Relaxed crystal structures

NH4InCl4 (I41/a), relaxed in HSE06+D3:
{"group": "I4_1/a", "origin": 2, "cell": {"a": 7.02, "c": 14.927}, "sites": [["N", "4a", 0, 0.25, 0.125], ["H", "16f", -0.0395, 0.1382, 0.165], ["In", "4b", 0, 0.25, 0.625], ["Cl", "16f", 0.1609, 0.0142, 0.7105]]}

InAlCl4 (I41/a), relaxed in HSE06+D3:
{"group": "I4_1/a", "origin": 2, "cell": {"a": 6.714, "c": 16.242}, "sites": [["In", "4a", 0, 0.25, 0.125], ["Al", "4b", 0, 0.25, 0.625], ["Cl", "16f", 0.1156, 0.0147, 0.7002]]}

CdInCl3 (Pnma), relaxed in HSE06+D3:
{"group": "Pnma", "cell": {"a": 9.095, "b": 4.045, "c": 15.397}, "sites": [["Cd", "4c", 0.1602, 0.25, 0.0557], ["In", "4c", 0.4289, 0.25, 0.8273], ["Cl", "4c", 0.2784, 0.25, 0.2038], ["Cl", "4c", 0.1769, 0.25, 0.5006], ["Cl", "4c", 0.0273, 0.25, 0.9029]]}

Rb2YInCl6 (P21/c), relaxed in HSE06+D3:
{"group": "P2_1/n", "cell": {"a": 7.399, "b": 8.06, "c": 10.709, "beta": 92.22}, "sites": [["Y", "2a", 0, 0, 0], ["In", "2d", 0, 0, 0.5], ["Rb", "4e", 0.5318, 0.9213, 0.2484], ["Cl", "4e", 0.1197, 0.0448, 0.231], ["Cl", "4e", 0.7078, 0.1701, 0.0489], ["Cl", "4e", 0.1611, 0.2771, 0.936]]}

RbCa2InCl6 (P21/m), relaxed in HSE06+D3:
{"group": "P2_1/m", "cell": {"a": 8.069, "b": 10.275, "c": 6.984, "beta": 106.8}, "sites": [["Ca", "2a", 0, 0, 0], ["Ca", "2b", 0.5, 0, 0], ["In", "2e", 0.1342, 0.25, 0.5353], ["Rb", "2e", 0.6242, 0.25, 0.5012], ["Cl", "2e", 0.9733, 0.25, 0.8745], ["Cl", "2e", 0.466, 0.25, 0.8797], ["Cl", "4f", 0.3169, 0.0458, 0.265], ["Cl", "4f", 0.8161, 0.0446, 0.2671]]}

KMg2InCl6 (P21/m), relaxed in HSE06+D3:
{"group": "P2_1/m", "cell": {"a": 7.372, "b": 9.643, "c": 6.786, "beta": 105.79}, "sites": [["Mg", "2a", 0, 0, 0], ["Mg", "2b", 0.5, 0, 0], ["In", "2e", 0.137, 0.25, 0.5432], ["K", "2e", 0.6247, 0.25, 0.5047], ["Cl", "2e", 0.9734, 0.25, 0.8971], ["Cl", "2e", 0.476, 0.25, 0.9002], ["Cl", "4f", 0.3148, 0.0407, 0.2518], ["Cl", "4f", 0.8112, 0.0429, 0.2513]]}

NaMg2InCl6 (P21/m), relaxed in HSE06+D3:
{"group": "P2_1/m", "cell": {"a": 7.373, "b": 9.482, "c": 6.613, "beta": 106.05}, "sites": [["Mg", "2a", 0, 0, 0], ["Mg", "2b", 0.5, 0, 0], ["In", "2e", 0.1323, 0.25, 0.5198], ["Na", "2e", 0.6331, 0.25, 0.5324], ["Cl", "2e", 0.9632, 0.25, 0.8829], ["Cl", "2e", 0.4772, 0.25, 0.8796], ["Cl", "4f", 0.3194, 0.0456, 0.2587], ["Cl", "4f", 0.8079, 0.0486, 0.2556]]}

RbMg2InCl6 (P21/m), relaxed in HSE06+D3:
{"group": "P2_1/m", "cell": {"a": 7.379, "b": 9.753, "c": 6.92, "beta": 105.5}, "sites": [["Mg", "2a", 0, 0, 0], ["Mg", "2b", 0.5, 0, 0], ["In", "2e", 0.1401, 0.25, 0.5612], ["Rb", "2e", 0.6232, 0.25, 0.5], ["Cl", "2e", 0.9773, 0.25, 0.9046], ["Cl", "2e", 0.4764, 0.25, 0.9086], ["Cl", "4f", 0.3114, 0.0383, 0.2451], ["Cl", "4f", 0.812, 0.0385, 0.247]]}

RbMg2InCl6 (Fm-3m), relaxed in HSE06+D3:
{"group": "Fm-3m", "cell": {"a": 9.887}, "sites": [["Rb", "4a", 0, 0, 0], ["In", "4b", 0.5, 0.5, 0.5], ["Mg", "8c", 0.25, 0.25, 0.25], ["Cl", "24d", 0, 0.25, 0.25]]}

RbMg2InCl6 (P63/mmc), relaxed in HSE06+D3:
{"group": "P6_3/mmc", "cell": {"a": 6.999, "c": 11.722}, "sites": [["Rb", "2a", 0, 0, 0], ["In", "2c", "1/3", "2/3", 0.25], ["Mg", "4f", "1/3", "2/3", 0.6185], ["Cl", "6g", 0.5, 0, 0], ["Cl", "6h", 0.8275, 0.655, 0.25]]}
